Relaxed point defects in LuNbO4 (C2/c)

Each is one defect in a periodic cell, named by the atoms that it adds and removes. Nearby atoms may have rearranged, and its site needn't be the most stable one. Unless it was free, the lattice is the bulk crystal's, which may come from another functional.

Si in place of one Nb atom (Lu10Nb9O40Si, charge -1), loosely relaxed in r2SCAN:
60
Lattice="7.122 5.4167 3.7573 7.122 -5.4167 3.7573 3.2912 5.4167 -7.4855" pbc="T T T"
O 4.051 5.062 -6.414
O 5.734 3.102 -4.975
O 6.132 5.763 -4.849
Nb 4.256 4.211 -4.687
Lu 7.775 4.053 -4.634
O 2.772 3.139 -4.302
O 9.406 5.847 -4.229
O 7.541 2.287 -3.115
O 10.927 7.653 -3.048
O 11.735 4.944 -2.929
Nb 6.059 1.196 -2.781
Lu 9.564 1.38 -2.798
Si 9.563 6.742 -2.797
O 7.383 4.94 -2.664
O 4.591 2.319 -2.487
O 11.586 2.29 -2.481
O 8.198 7.654 -2.546
O 9.714 5.848 -1.362
O 9.33 3.12 -1.26
O 6.232 0.334 -1.058
Lu 11.353 4.053 -0.959
Nb 7.842 4.232 -0.97
Lu 7.874 -1.424 -0.94
Lu 4.36 4.027 -0.933
Nb 14.873 4.209 -0.908
O 2.485 0.334 -0.806
O 9.449 0.34 -0.788
O 12.992 5.762 -0.745
O 6.405 3.081 -0.567
O 13.393 3.101 -0.621
O 4.126 2.319 0.624
O 11.145 2.325 0.62
O 4.588 -0.339 0.822
O 11.551 -0.328 0.785
O 8.104 5.088 0.763
O 15.075 5.06 0.819
Nb 2.655 1.198 0.915
Nb 9.697 1.192 0.935
Lu 13.237 1.394 0.942
Lu 9.657 6.799 0.856
Lu 6.18 1.382 1.038
O 7.735 -0.329 1.132
O 11.25 5.078 1.071
O 8.229 2.309 1.294
O 5.945 3.138 2.436
O 9.436 -2.338 2.462
O 12.943 3.121 2.472
O 9.905 0.356 2.66
Lu 7.964 3.992 2.832
Nb 11.48 4.248 2.825
Nb 7.996 -1.188 2.863
O 13.056 0.358 2.993
O 6.506 -2.299 3.146
O 10.017 3.121 3.178
O 14.731 2.312 4.359
Nb 13.262 1.195 4.716
Lu 9.719 1.393 4.707
O 11.404 -0.331 4.864
O 11.81 2.324 5.031
O 13.509 0.339 6.436

Si in place of one Nb atom (Lu10Nb9O40Si, charge +1), loosely relaxed in r2SCAN:
60
Lattice="7.122 5.4167 3.7573 7.122 -5.4167 3.7573 3.2912 5.4167 -7.4855" pbc="T T T"
O 4.069 5.096 -6.391
O 5.708 3.09 -4.896
O 6.118 5.747 -4.785
Nb 4.238 4.244 -4.653
Lu 7.742 4.065 -4.632
O 2.803 3.091 -4.314
Si 9.585 7.056 -3.295
O 11.044 7.812 -3.218
O 7.542 2.319 -3.027
Nb 6.031 1.23 -2.798
Lu 9.592 1.393 -2.796
O 11.347 5.166 -2.759
O 7.454 4.95 -2.632
O 8.263 7.566 -2.475
O 4.568 2.342 -2.413
O 11.623 2.339 -2.43
O 10.164 5.78 -2.053
O 9.387 3.113 -1.25
O 6.229 0.317 -1.113
Lu 7.906 -1.458 -0.987
Nb 7.819 4.113 -0.992
Lu 4.306 4.052 -0.886
Nb 14.869 4.208 -0.899
O 9.458 0.346 -0.768
O 2.452 0.372 -0.776
Lu 11.407 3.946 -0.815
O 12.985 5.739 -0.731
O 6.32 3.093 -0.516
O 13.427 3.087 -0.51
O 8.271 5.151 0.555
O 11.149 2.305 0.704
O 4.102 2.351 0.707
O 4.547 -0.323 0.803
O 15.132 5.07 0.788
O 11.474 -0.316 0.851
Lu 6.139 1.371 0.916
O 7.708 -0.369 1.044
Nb 2.649 1.188 0.974
Nb 9.676 1.187 0.962
Lu 13.255 1.351 1.008
Lu 9.645 6.902 1.039
O 11.21 5.112 1.08
O 8.204 2.328 1.235
O 12.973 3.099 2.51
O 9.365 -2.269 2.56
O 5.93 2.968 2.716
Nb 7.908 -1.091 2.784
O 9.694 0.337 2.753
Lu 8.03 4.046 2.783
Nb 11.511 4.251 2.808
O 12.992 0.352 3.018
O 6.149 0.469 3.002
O 6.503 -2.247 3.183
O 10.056 3.128 3.158
O 14.735 2.349 4.413
Nb 13.253 1.237 4.688
Lu 9.726 1.473 4.753
O 11.341 -0.34 4.893
O 11.798 2.338 5.088
O 13.554 0.292 6.347

Si in place of one Nb atom (Lu10Nb9O40Si, charge +3), loosely relaxed in r2SCAN:
60
Lattice="7.122 5.4167 3.7573 7.122 -5.4167 3.7573 3.2912 5.4167 -7.4855" pbc="T T T"
O 4.049 5.104 -6.389
O 5.675 3.044 -4.901
O 6.133 5.731 -4.784
Nb 4.233 4.242 -4.654
Lu 7.66 3.998 -4.6
O 2.787 3.11 -4.267
O 9.416 5.931 -4.085
Si 9.459 7.495 -3.386
O 10.984 7.842 -3.098
O 7.535 2.302 -3.026
O 11.283 5.057 -2.919
Nb 6.042 1.19 -2.831
Lu 9.596 1.415 -2.785
O 9.909 5.378 -2.743
O 7.434 4.954 -2.598
O 4.625 2.329 -2.437
O 11.643 2.326 -2.448
O 8.234 7.667 -2.393
O 9.408 3.193 -1.24
O 6.23 0.319 -1.119
Lu 7.893 -1.39 -0.96
Nb 7.812 4.147 -0.954
Nb 14.781 4.314 -0.956
Lu 4.361 4.059 -0.913
O 2.534 0.323 -0.751
Lu 11.47 3.847 -0.791
O 12.978 5.674 -0.802
O 9.426 0.389 -0.749
O 13.48 3.047 -0.517
O 6.332 3.094 -0.518
O 8.291 5.226 0.569
O 11.167 2.294 0.736
O 11.496 -0.31 0.845
Lu 6.168 1.406 0.819
O 4.152 2.357 0.751
O 15.092 5.094 0.76
O 7.668 -2.91 0.901
O 4.614 -0.328 0.857
Nb 2.695 1.192 0.989
Nb 9.663 1.193 0.983
Lu 13.234 1.345 1.031
O 7.655 -0.3 1.081
O 11.267 5.081 1.075
Lu 9.721 6.878 1.054
O 8.202 2.37 1.258
O 9.531 -2.414 2.615
Nb 8.012 -1.358 2.6
O 12.987 3.071 2.626
O 9.656 0.242 2.71
O 5.905 2.973 2.714
Lu 8.083 4.113 2.777
Nb 11.523 4.253 2.853
O 13.059 0.374 3.068
O 6.466 -2.217 3.205
O 10.06 3.1 3.159
Nb 13.276 1.311 4.704
Lu 9.7 1.458 4.698
O 11.291 -0.305 4.825
O 11.767 2.315 5.107
O 13.505 0.28 6.316

Si in place of one Nb atom (Lu10Nb9O40Si, atomic moments summing to 0.9 μB), loosely relaxed in r2SCAN:
60
Lattice="7.122 5.4167 3.7573 7.122 -5.4167 3.7573 3.2912 5.4167 -7.4855" pbc="T T T"
O 4.05 5.054 -6.412
O 5.719 3.082 -4.99
O 6.133 5.743 -4.843
Nb 4.261 4.218 -4.679
Lu 7.765 4.033 -4.641
O 2.783 3.127 -4.317
O 9.401 5.84 -4.22
O 7.534 2.284 -3.113
O 10.924 7.641 -3.079
O 11.717 4.95 -2.925
Nb 6.058 1.183 -2.777
Lu 9.567 1.374 -2.793
Si 9.568 6.726 -2.795
O 7.414 4.947 -2.663
O 4.596 2.318 -2.49
O 11.599 2.284 -2.473
O 8.208 7.637 -2.507
O 9.732 5.84 -1.369
O 9.335 3.114 -1.261
O 6.233 0.321 -1.055
Nb 7.839 4.212 -0.961
Lu 7.873 -1.418 -0.924
Lu 4.36 4.016 -0.93
Lu 11.368 4.032 -0.948
Nb 14.873 4.22 -0.909
O 2.487 0.321 -0.804
O 9.453 0.335 -0.772
O 5.945 5.75 -0.763
O 13.002 5.744 -0.745
O 6.404 3.062 -0.566
O 13.416 3.083 -0.599
O 4.123 2.317 0.632
O 11.146 2.323 0.627
O 4.584 -0.343 0.822
O 11.561 -0.328 0.794
O 8.116 5.086 0.753
O 15.083 5.054 0.825
Nb 2.662 1.182 0.917
Nb 9.694 1.194 0.946
Lu 13.228 1.378 0.95
Lu 9.666 6.795 0.87
Lu 6.175 1.378 1.03
O 7.727 -0.33 1.145
O 11.259 5.075 1.074
O 8.224 2.312 1.292
O 9.439 -2.355 2.464
O 5.937 3.128 2.457
O 12.947 3.104 2.482
O 9.899 0.333 2.662
Lu 7.969 3.999 2.821
Nb 11.482 4.233 2.827
Nb 8.003 -1.205 2.859
O 6.507 -2.302 3.157
O 10.017 3.104 3.173
O 14.738 2.314 4.367
Nb 13.269 1.195 4.71
Lu 9.735 1.378 4.705
O 11.403 -0.327 4.859
O 11.816 2.323 5.03
O 13.511 0.335 6.428

Si in place of one Nb atom (Lu10Nb9O40Si, charge +2, atomic moments summing to 0.9 μB), loosely relaxed in r2SCAN:
60
Lattice="7.122 5.4167 3.7573 7.122 -5.4167 3.7573 3.2912 5.4167 -7.4855" pbc="T T T"
O 4.062 5.075 -6.391
O 5.698 3.081 -4.894
O 6.118 5.738 -4.772
Lu 7.737 4.074 -4.62
Nb 4.234 4.249 -4.638
O 2.804 3.084 -4.316
Si 9.484 7.227 -3.515
O 10.988 7.738 -3.191
O 7.54 2.332 -3.015
Nb 6.029 1.238 -2.802
Lu 9.599 1.414 -2.799
O 11.32 5.059 -2.737
O 7.539 4.979 -2.604
O 8.274 7.577 -2.513
O 4.568 2.346 -2.421
O 11.633 2.327 -2.415
O 10.293 5.716 -2.072
O 9.41 3.174 -1.25
O 6.225 0.305 -1.134
Lu 7.919 -1.458 -1.019
Nb 7.806 4.114 -0.962
Lu 4.303 4.051 -0.887
Nb 14.827 4.286 -0.921
O 2.453 0.37 -0.772
O 9.467 0.37 -0.769
Lu 11.449 3.889 -0.751
O 12.999 5.721 -0.744
O 6.301 3.083 -0.536
O 13.468 3.077 -0.504
O 8.263 5.16 0.583
O 11.157 2.296 0.744
O 4.099 2.357 0.718
O 4.54 -0.324 0.798
O 15.131 5.093 0.774
O 11.464 -0.311 0.871
Lu 6.13 1.362 0.861
O 7.701 -0.355 0.992
Nb 2.659 1.175 0.98
Nb 9.664 1.188 0.968
Lu 13.262 1.334 1.019
O 11.218 5.108 1.089
Lu 9.655 6.903 1.054
O 8.195 2.349 1.214
O 12.983 3.084 2.528
O 9.376 -2.278 2.568
Nb 7.914 -1.115 2.695
O 5.931 3.003 2.69
O 9.622 0.331 2.764
Lu 8.045 4.079 2.775
Nb 11.512 4.239 2.815
O 13.026 0.337 3.028
O 6.136 0.494 2.985
O 6.498 -2.229 3.184
O 10.037 3.122 3.156
O 14.747 2.389 4.451
Nb 13.263 1.26 4.681
Lu 9.753 1.498 4.75
O 11.316 -0.299 4.862
O 11.796 2.357 5.077
O 13.53 0.3 6.336

V in place of one Nb atom (Lu10Nb9O40V, charge +2), loosely relaxed in r2SCAN:
60
Lattice="7.122 5.4167 3.7573 7.122 -5.4167 3.7573 3.2912 5.4167 -7.4855" pbc="T T T"
O 3.972 4.969 -6.43
O 5.586 3.008 -5.11
O 6.109 5.669 -4.799
Lu 7.616 3.909 -4.707
Nb 4.182 4.199 -4.691
O 10.73 7.303 -3.393
O 7.471 2.349 -3.1
Nb 6.028 1.168 -2.77
Lu 9.535 1.4 -2.797
O 11.761 4.89 -2.849
O 7.969 5.218 -2.753
O 11.577 2.227 -2.457
O 4.575 2.33 -2.527
V 9.259 6.624 -2.434
O 8.007 7.74 -2.396
O 9.327 3.135 -1.256
O 6.247 0.346 -1.04
O 9.793 5.793 -1.037
Lu 4.354 4.022 -0.94
Lu 11.41 3.979 -0.885
Nb 7.855 4.224 -0.941
Nb 14.849 4.266 -0.916
O 6.078 5.71 -0.871
Lu 7.809 -1.344 -0.846
O 9.453 0.302 -0.763
O 9.872 8.388 -0.804
O 2.477 0.328 -0.746
O 6.403 3.085 -0.65
O 13.037 5.71 -0.735
O 13.441 3.043 -0.614
O 4.119 2.329 0.624
O 11.109 2.303 0.638
O 11.528 -0.365 0.799
O 8.085 5.076 0.761
O 15.086 5.067 0.824
O 4.608 -0.315 0.881
Lu 13.087 1.381 0.926
Lu 6.18 1.475 0.927
Nb 2.681 1.183 0.974
Nb 9.63 1.188 0.952
Lu 9.679 6.818 1.023
O 11.292 5.069 1.146
O 7.72 -0.273 1.179
O 8.209 2.378 1.23
O 5.921 3.208 2.434
O 9.454 -2.341 2.482
O 12.895 3.08 2.55
O 9.864 0.34 2.667
Lu 7.953 4.081 2.753
Nb 8.045 -1.177 2.903
Nb 11.444 4.217 2.899
O 6.438 -2.08 3.206
O 9.948 3.109 3.212
O 6.689 0.866 3.324
O 14.758 2.331 4.395
Nb 13.283 1.204 4.646
Lu 9.809 1.292 4.701
O 11.461 -0.287 4.807
O 11.816 2.325 5.005
O 13.529 0.45 6.399

V in place of one Nb atom (Lu10Nb9O40V, charge -2, atomic moments summing to 1.9 μB), loosely relaxed in r2SCAN:
60
Lattice="7.122 5.4167 3.7573 7.122 -5.4167 3.7573 3.2912 5.4167 -7.4855" pbc="T T T"
O 4.074 5.101 -6.411
O 5.756 3.121 -4.962
O 6.147 5.775 -4.839
Lu 7.811 4.064 -4.664
Nb 4.25 4.202 -4.701
O 2.79 3.104 -4.31
O 7.537 2.317 -3.126
O 11.038 7.749 -3.097
O 11.54 5.055 -2.915
Nb 6.065 1.208 -2.792
Lu 9.563 1.391 -2.797
V 9.566 6.586 -2.797
O 7.582 5.052 -2.678
O 4.584 2.309 -2.467
O 11.589 2.319 -2.467
O 8.089 7.749 -2.498
O 9.314 3.078 -1.247
O 6.245 0.341 -1.071
O 9.675 5.717 -1.052
Lu 7.888 -1.461 -0.984
Lu 4.358 4.023 -0.933
Lu 11.316 4.063 -0.929
Nb 14.879 4.2 -0.892
Nb 7.9 4.289 -0.946
O 2.47 0.342 -0.793
O 9.499 0.32 -0.812
O 12.979 5.774 -0.755
O 6.429 3.128 -0.598
O 13.371 3.12 -0.634
O 4.131 2.308 0.603
O 11.141 2.313 0.625
O 11.558 -0.354 0.788
O 4.56 -0.334 0.796
O 8.005 5.071 0.846
O 15.052 5.1 0.818
Nb 2.647 1.209 0.926
Nb 9.694 1.162 0.93
Lu 13.26 1.422 0.945
Lu 9.638 6.79 0.912
O 7.831 -0.346 1.048
Lu 6.198 1.373 0.981
O 11.277 5.083 1.096
O 8.239 2.294 1.28
O 5.927 3.104 2.444
O 9.409 -2.289 2.492
O 12.933 3.115 2.494
O 9.89 0.356 2.68
Nb 7.937 -1.129 2.838
Nb 11.48 4.242 2.825
O 6.157 0.299 2.945
Lu 7.951 3.956 2.876
O 13.069 0.356 2.971
O 6.522 -2.34 3.137
O 10.027 3.115 3.155
O 14.719 2.295 4.371
Nb 13.264 1.163 4.721
Lu 9.698 1.422 4.705
O 11.401 -0.355 4.862
O 11.816 2.312 5.026
O 13.459 0.32 6.463

V in place of one Nb atom (Lu10Nb9O40V, charge +1, atomic moments summing to 0.9 μB), loosely relaxed in r2SCAN:
60
Lattice="7.122 5.4167 3.7573 7.122 -5.4167 3.7573 3.2912 5.4167 -7.4855" pbc="T T T"
O 3.955 4.962 -6.425
O 5.57 3.01 -5.101
O 6.096 5.682 -4.816
Lu 7.597 3.906 -4.703
Nb 4.175 4.215 -4.673
O 2.738 3.057 -4.403
O 10.851 7.31 -3.389
O 7.475 2.311 -3.131
O 11.793 4.858 -2.863
Nb 6.027 1.156 -2.773
Lu 9.526 1.389 -2.797
O 7.838 5.142 -2.75
V 9.197 6.566 -2.571
O 11.561 2.226 -2.476
O 4.59 2.324 -2.504
O 8.013 7.76 -2.439
O 9.309 3.085 -1.25
O 6.249 0.348 -1.033
O 9.743 5.725 -1.048
Lu 7.821 -1.361 -0.855
Lu 4.371 4.022 -0.936
Lu 11.362 4.009 -0.897
Nb 14.836 4.247 -0.91
Nb 7.896 4.257 -0.937
O 9.464 0.319 -0.775
O 6.051 5.733 -0.848
O 2.487 0.331 -0.744
O 13.024 5.706 -0.74
O 13.411 3.043 -0.638
O 6.429 3.11 -0.633
O 4.134 2.331 0.625
O 11.112 2.315 0.634
O 11.547 -0.343 0.813
O 8.046 5.094 0.804
O 15.063 5.061 0.828
O 4.628 -0.31 0.897
Nb 9.642 1.19 0.949
Lu 13.095 1.391 0.934
Lu 6.206 1.485 0.927
Nb 2.677 1.202 0.963
Lu 9.674 6.805 0.964
O 7.753 -0.274 1.145
O 11.302 5.072 1.15
O 8.231 2.384 1.242
O 5.919 3.2 2.444
O 9.461 -2.346 2.478
O 12.9 3.093 2.544
O 9.876 0.342 2.664
Lu 7.955 4.059 2.783
Nb 8.055 -1.172 2.883
Nb 11.46 4.236 2.908
O 6.431 -2.047 3.204
O 9.977 3.124 3.217
O 6.806 0.896 3.262
O 14.735 2.341 4.416
Nb 13.281 1.192 4.668
Lu 9.786 1.292 4.702
O 11.453 -0.305 4.82
O 11.809 2.312 5.02
O 13.512 0.436 6.425

V in place of one Nb atom (Lu24Nb23O96V), relaxed in r2SCAN:
144
Lattice="0.3238 -5.4167 11.237 -7.0141 10.8335 -0.0117 -7.0141 -10.8335 -0.0117" pbc="T T T"
O -6.501 -3.171 0.649
O -9.904 2.31 0.598
O -2.891 2.29 0.617
O -6.394 7.729 0.613
O -5.825 -5.824 0.781
O -9.466 -0.362 0.771
O -2.469 -0.357 0.788
O -5.981 5.08 0.779
Lu -7.867 -9.457 0.93
V -7.864 -4.179 0.921
Lu -11.358 -4.048 0.91
Lu -4.372 -4.047 0.935
Nb -11.367 1.178 0.912
Nb -4.365 1.178 0.93
Lu -7.865 1.387 0.918
Nb -7.865 6.607 0.921
O -9.914 -5.828 1.064
O -6.264 -0.36 1.067
O -13.256 -0.35 1.065
O -9.753 5.076 1.066
O -5.825 -8.539 1.238
O -9.23 -3.176 1.196
O -5.827 2.311 1.246
O -2.322 -3.105 1.253
O -11.573 -2.32 2.447
O -8.092 -7.719 2.462
O -7.68 -5.021 2.484
O -4.609 -2.331 2.473
O -8.1 3.099 2.477
O -11.17 0.333 2.642
O -4.168 0.327 2.66
O -7.673 5.759 2.653
Lu -6.054 -6.806 2.772
Nb -9.585 -6.621 2.761
Lu -9.549 -1.382 2.796
Lu -2.552 -1.397 2.808
Nb -13.055 -1.208 2.787
Nb -6.057 -1.184 2.809
Lu -6.061 4.03 2.8
Nb -9.566 4.225 2.797
O -7.948 -10.501 2.947
O -11.486 -5.067 2.947
O -7.95 0.353 2.941
O -4.434 -5.079 2.953
O -4.021 -7.738 3.111
O -0.503 -2.32 3.122
O -4.028 3.085 3.132
O -7.528 -2.284 3.154
O -6.293 -8.516 4.35
O -9.798 -3.088 4.333
O -2.782 -3.095 4.362
O -6.292 2.326 4.362
O -5.863 -11.179 4.526
O -2.353 -5.752 4.536
O -9.342 -5.737 4.477
O -5.856 -0.327 4.535
Lu -7.76 -4.021 4.623
Nb -7.754 -9.646 4.675
Nb -11.267 -4.212 4.659
Nb -4.249 -4.221 4.673
Nb -7.759 1.201 4.672
Lu -11.268 1.388 4.66
Lu -4.248 1.388 4.679
Lu -7.755 6.81 4.671
O -6.17 -5.754 4.785
O -9.654 -0.337 4.805
O -2.629 -0.341 4.835
O -6.152 5.081 4.824
O -9.218 -8.513 4.977
O -12.731 -3.084 4.976
O -5.717 -3.096 4.988
O -9.23 2.322 4.987
O -4.494 -7.731 6.222
O -7.991 -2.325 6.21
O -0.978 -2.313 6.247
O -4.479 3.099 6.23
O -7.562 -10.487 6.413
O -11.064 -5.082 6.375
O -4.068 -5.076 6.399
O -7.563 0.338 6.394
Lu -9.45 -6.798 6.514
Nb -5.962 -6.602 6.525
Lu -5.948 -1.387 6.543
Nb -9.456 -1.199 6.532
Nb -5.951 4.222 6.545
Lu -5.954 -12.213 6.563
Lu -2.449 -6.803 6.552
Nb -2.435 -1.178 6.573
O -7.841 -5.07 6.661
O -11.361 0.34 6.686
O -4.324 0.34 6.701
O -7.851 5.76 6.693
O -10.927 -2.32 6.846
O -7.415 -7.734 6.863
O -3.901 -2.311 6.873
O -7.42 3.099 6.861
O -9.686 -8.509 8.086
O -13.201 -3.097 8.092
O -6.182 -3.094 8.094
O -9.694 2.326 8.099
O -5.769 -5.757 8.263
O -9.261 -0.342 8.256
O -2.225 -0.329 8.312
O -5.753 5.076 8.272
Nb -4.148 -9.634 8.422
Nb -7.651 -4.22 8.394
Nb -0.638 -4.224 8.435
Lu -11.158 -4.031 8.396
Lu -4.145 -4.027 8.423
Nb -4.14 1.204 8.422
Lu -7.652 1.388 8.414
Lu -7.648 -9.436 8.453
O -9.545 -5.744 8.533
O -6.065 -11.154 8.605
O -2.538 -5.763 8.579
O -6.039 -0.336 8.559
O -5.612 -8.508 8.747
O -9.115 -3.092 8.712
O -5.611 2.326 8.737
O -2.104 -3.102 8.754
O -7.88 -7.702 9.925
O -11.38 -2.333 9.947
O -4.376 -2.32 9.983
O -7.89 3.093 9.977
O -3.925 -10.489 10.135
O -7.463 -5.063 10.131
O -3.958 0.34 10.14
O -0.439 -5.081 10.16
Nb -5.823 -12.04 10.32
Lu -5.861 -6.797 10.277
Nb -9.349 -6.598 10.262
Nb -2.353 -6.628 10.303
Lu -9.347 -1.391 10.28
Lu -2.341 -1.389 10.321
Nb -5.844 -1.189 10.286
Lu -5.839 4.02 10.296
O -11.233 -5.091 10.419
O -4.244 -5.084 10.437
O -7.735 0.339 10.429
O -7.315 -13.138 10.629
O -7.729 -10.437 10.597
O -10.795 -7.746 10.607
O -3.837 -7.739 10.635
O -7.31 -2.316 10.603

V in place of one Nb atom (Lu24Nb23O96V, charge -1, atomic moments summing to 1 μB), relaxed in r2SCAN:
144
Lattice="0.3238 -5.4167 11.237 -7.0141 10.8335 -0.0117 -7.0141 -10.8335 -0.0117" pbc="T T T"
O -6.44 -3.155 0.589
O -9.907 2.318 0.6
O -2.883 2.294 0.599
O -6.395 7.732 0.608
O -5.856 -5.814 0.799
O -2.463 -0.353 0.789
O -9.472 -0.339 0.768
O -5.978 5.074 0.776
Lu -7.865 -9.455 0.93
V -7.864 -4.212 0.923
Lu -11.322 -4.028 0.914
Lu -4.407 -4.03 0.933
Nb -11.374 1.19 0.919
Nb -4.355 1.189 0.928
Lu -7.864 1.394 0.918
Nb -7.865 6.611 0.923
O -9.872 -5.813 1.049
O -13.266 -0.352 1.063
O -6.255 -0.34 1.075
O -9.751 5.073 1.069
O -5.822 2.318 1.244
O -5.831 -8.539 1.261
O -9.288 -3.156 1.257
O -2.32 -3.101 1.252
O -8.1 -7.747 2.472
O -11.597 -2.321 2.469
O -4.59 -2.321 2.488
O -8.094 3.099 2.477
O -7.724 -5.066 2.581
O -11.174 0.33 2.64
O -4.157 0.337 2.656
O -7.668 5.758 2.653
Lu -6.078 -6.787 2.787
Nb -9.547 -6.583 2.765
Lu -9.542 -1.426 2.759
Lu -2.547 -1.398 2.807
Nb -13.064 -1.201 2.79
Nb -6.055 -1.191 2.802
Lu -6.044 4.031 2.795
Nb -9.563 4.223 2.792
O -7.95 -10.503 2.948
O -11.472 -5.064 2.948
O -7.949 0.345 2.934
O -4.434 -5.075 2.962
O -4.019 -7.733 3.116
O -0.507 -2.324 3.128
O -4.004 3.108 3.128
O -7.514 -2.293 3.163
O -6.29 -8.521 4.355
O -9.798 -3.093 4.354
O -2.777 -3.097 4.366
O -6.288 2.32 4.352
O -5.86 -11.177 4.528
O -2.351 -5.758 4.536
O -9.375 -5.746 4.523
O -5.854 -0.332 4.53
Lu -7.759 -4.043 4.619
Nb -7.753 -9.646 4.677
Nb -11.26 -4.223 4.67
Nb -4.244 -4.225 4.683
Nb -7.754 1.19 4.662
Lu -11.261 1.386 4.653
Lu -4.244 1.398 4.667
Lu -7.755 6.803 4.672
O -6.148 -5.758 4.812
O -9.642 -0.345 4.8
O -2.635 -0.342 4.826
O -6.147 5.075 4.823
O -9.218 -8.521 4.994
O -12.733 -3.097 4.982
O -5.711 -3.103 4.996
O -9.222 2.316 4.982
O -4.482 -7.735 6.223
O -7.987 -2.325 6.219
O -0.977 -2.317 6.238
O -4.483 3.097 6.231
O -7.561 -10.495 6.406
O -11.077 -5.081 6.398
O -4.055 -5.082 6.41
O -7.561 0.337 6.391
Lu -9.452 -6.803 6.532
Nb -5.953 -6.612 6.547
Lu -5.949 -1.394 6.541
Nb -9.452 -1.198 6.525
Nb -5.948 4.224 6.549
Lu -5.948 -12.219 6.554
Lu -2.443 -6.809 6.55
Nb -2.44 -1.189 6.557
O -7.839 -5.079 6.68
O -11.345 0.336 6.669
O -4.331 0.337 6.69
O -7.846 5.754 6.691
O -7.414 -7.739 6.863
O -10.923 -2.32 6.853
O -3.906 -2.319 6.872
O -7.416 3.097 6.859
O -9.691 -8.518 8.086
O -13.202 -3.106 8.079
O -6.18 -3.102 8.099
O -9.688 2.318 8.089
O -5.761 -5.762 8.275
O -9.26 -0.344 8.255
O -2.241 -0.339 8.288
O -5.757 5.075 8.278
Nb -4.145 -9.644 8.412
Nb -7.65 -4.228 8.408
Nb -0.637 -4.228 8.432
Lu -11.16 -4.02 8.416
Lu -4.145 -4.032 8.431
Nb -4.145 1.197 8.414
Lu -7.652 1.383 8.413
Lu -7.644 -9.457 8.464
O -9.548 -5.748 8.549
O -6.029 -11.164 8.563
O -2.531 -5.761 8.573
O -6.039 -0.341 8.557
O -5.604 -8.512 8.729
O -9.115 -3.099 8.729
O -2.102 -3.103 8.743
O -5.615 2.322 8.731
O -7.889 -7.71 9.92
O -11.401 -2.31 9.956
O -4.37 -2.316 9.979
O -7.884 3.092 9.969
O -3.933 -10.482 10.135
O -7.455 -5.072 10.141
O -3.956 0.343 10.133
O -0.441 -5.086 10.157
Nb -5.858 -12.002 10.32
Lu -5.861 -6.842 10.32
Nb -9.348 -6.606 10.277
Nb -2.341 -6.619 10.299
Lu -9.361 -1.387 10.283
Lu -2.312 -1.371 10.311
Nb -5.84 -1.192 10.289
Lu -5.843 4.018 10.295
O -11.247 -5.081 10.428
O -4.231 -5.086 10.443
O -7.738 0.341 10.429
O -7.68 -10.483 10.502
O -7.304 -13.167 10.613
O -10.813 -7.737 10.595
O -3.808 -7.739 10.616
O -7.31 -2.316 10.604

Cr in place of one Lu atom (CrLu9Nb10O40, charge +3), loosely relaxed in r2SCAN:
60
Lattice="7.122 5.4167 3.7573 7.122 -5.4167 3.7573 3.2912 5.4167 -7.4855" pbc="T T T"
O 4.388 4.856 -6.348
O 6.171 5.692 -4.761
O 5.805 2.939 -4.73
Lu 7.724 4.085 -4.703
Nb 4.271 4.117 -4.629
O 2.75 3.031 -4.404
Cr 9.617 1.972 -3.159
O 7.843 2.044 -3.114
O 11.058 7.671 -3.064
Nb 6.012 1.152 -2.874
O 11.423 5.047 -2.888
Nb 9.564 6.581 -2.763
O 7.645 4.987 -2.631
O 8.058 7.693 -2.616
O 11.231 2 -2.53
O 4.578 2.313 -2.463
O 9.31 3.083 -1.421
O 6.202 0.375 -1.121
Lu 7.886 -1.364 -1.04
Nb 14.741 4.036 -0.969
O 9.62 5.71 -0.994
O 9.517 0.302 -0.937
O 13.223 2.895 -0.878
Lu 4.351 4.021 -0.926
Lu 11.295 4.037 -0.89
Nb 7.868 4.238 -0.881
O 2.477 0.362 -0.778
O 12.91 5.68 -0.811
O 6.386 3.126 -0.683
O 4.083 2.332 0.631
O 11.104 2.346 0.591
Nb 9.67 1.166 0.745
O 14.812 4.893 0.682
O 4.484 -0.263 0.813
O 11.469 -0.318 0.822
Lu 13.12 1.389 0.936
Lu 6.189 1.466 0.903
O 7.842 5.14 0.938
O 7.78 -0.245 0.974
Nb 2.685 1.106 0.991
Lu 9.628 6.838 0.985
O 8.268 2.398 1.121
O 11.294 5.132 1.073
O 12.937 3.129 2.476
O 5.986 3.2 2.464
O 9.353 -2.301 2.571
Nb 8.139 -0.906 2.743
O 9.742 0.36 2.655
Nb 11.503 4.271 2.809
O 6.153 0.351 2.948
Lu 8.056 3.959 2.884
O 13.073 0.392 2.952
O 6.489 -4.655 3.158
O 10.09 3.1 3.197
O 6.506 -2.134 3.3
O 14.693 2.38 4.419
Nb 13.322 1.164 4.669
Lu 9.84 1.405 4.747
O 11.496 -0.302 4.89
O 11.909 2.316 5.135
